Relaxed crystal structures

Ti2AlC (P63/mmc), relaxed in PBE:
{"group": "P6_3/mmc", "cell": {"a": 3.066, "c": 13.743}, "sites": [["Ti", "4f", "1/3", "2/3", 0.0833], ["Al", "2d", "1/3", "2/3", 0.75], ["C", "2a", 0, 0, 0]]}

TiVC (R3m), relaxed in r2SCAN:
{"group": "R3m", "cell": {"a": 2.996, "c": 13.92}, "sites": [["Ti", "3a", 0, 0, 0.2453], ["V", "3a", 0, 0, 0.7388], ["C", "3a", 0, 0, -0.0015]]}

TiNbC (R3m), relaxed in r2SCAN:
{"group": "R3m", "cell": {"a": 3.114, "c": 14.65}, "sites": [["Ti", "3a", 0, 0, 0.255], ["Nb", "3a", 0, 0, 0.7478], ["C", "3a", 0, 0, -0.0033]]}

TiMo2C (I4/mmm), relaxed in PBE:
{"group": "I4/mmm", "cell": {"a": 3.177, "c": 10.803}, "sites": [["Ti", "2b", 0, 0, 0.5], ["Mo", "4e", 0, 0, 0.1881], ["C", "2a", 0, 0, 0]]}

TiV2C (I4/mmm), relaxed in PBE:
{"group": "I4/mmm", "cell": {"a": 3.078, "c": 10.491}, "sites": [["Ti", "2b", 0, 0, 0.5], ["V", "4e", 0, 0, 0.1888], ["C", "2a", 0, 0, 0]]}

TiNb2C (I4/mmm), relaxed in PBE:
{"group": "I4/mmm", "cell": {"a": 3.117, "c": 12.296}, "sites": [["Ti", "2b", 0, 0, 0.5], ["Nb", "4e", 0, 0, 0.1715], ["C", "2a", 0, 0, 0]]}

Ti2FeC (I4mm), relaxed in PBE:
{"group": "I4mm", "cell": {"a": 3.04, "c": 10.392}, "sites": [["Ti", "2a", 0, 0, 0.51], ["Ti", "2a", 0, 0, 0.8041], ["Fe", "2a", 0, 0, 0.187], ["C", "2a", 0, 0, 0.0027]]}

Ti2RuC (I4mm), relaxed in r2SCAN:
{"group": "I4mm", "cell": {"a": 3.084, "c": 10.776}, "sites": [["Ti", "2a", 0, 0, 0.508], ["Ti", "2a", 0, 0, 0.8087], ["Ru", "2a", 0, 0, 0.1883], ["C", "2a", 0, 0, -0.0017]]}

Ti2ReC (I4mm), relaxed in r2SCAN:
{"group": "I4mm", "cell": {"a": 3.117, "c": 10.928}, "sites": [["Ti", "2a", 0, 0, 0.508], ["Ti", "2a", 0, 0, 0.8097], ["Re", "2a", 0, 0, 0.1807], ["C", "2a", 0, 0, -0.0022]]}

Ti2RuC (P4/mmm), relaxed in r2SCAN:
{"group": "P4/mmm", "cell": {"a": 3.089, "c": 10.787}, "sites": [["C", "1a", 0, 0, 0], ["Ti", "1c", 0.5, 0.5, 0], ["Ru", "2g", 0, 0, 0.1883], ["Ti", "2h", 0.5, 0.5, 0.3045], ["C", "1d", 0.5, 0.5, 0.5], ["Ti", "1b", 0, 0, 0.5]]}

Ti2ReC (P4/mmm), relaxed in r2SCAN:
{"group": "P4/mmm", "cell": {"a": 3.134, "c": 10.876}, "sites": [["C", "1a", 0, 0, 0], ["Ti", "1c", 0.5, 0.5, 0], ["Re", "2g", 0, 0, 0.1805], ["Ti", "2h", 0.5, 0.5, 0.3054], ["C", "1d", 0.5, 0.5, 0.5], ["Ti", "1b", 0, 0, 0.5]]}

Ti2OsC (I4mm), relaxed in r2SCAN:
{"group": "I4mm", "cell": {"a": 3.09, "c": 10.849}, "sites": [["Ti", "2a", 0, 0, 0.51], ["Ti", "2a", 0, 0, 0.8104], ["Os", "2a", 0, 0, 0.1871], ["C", "2a", 0, 0, -0.0018]]}
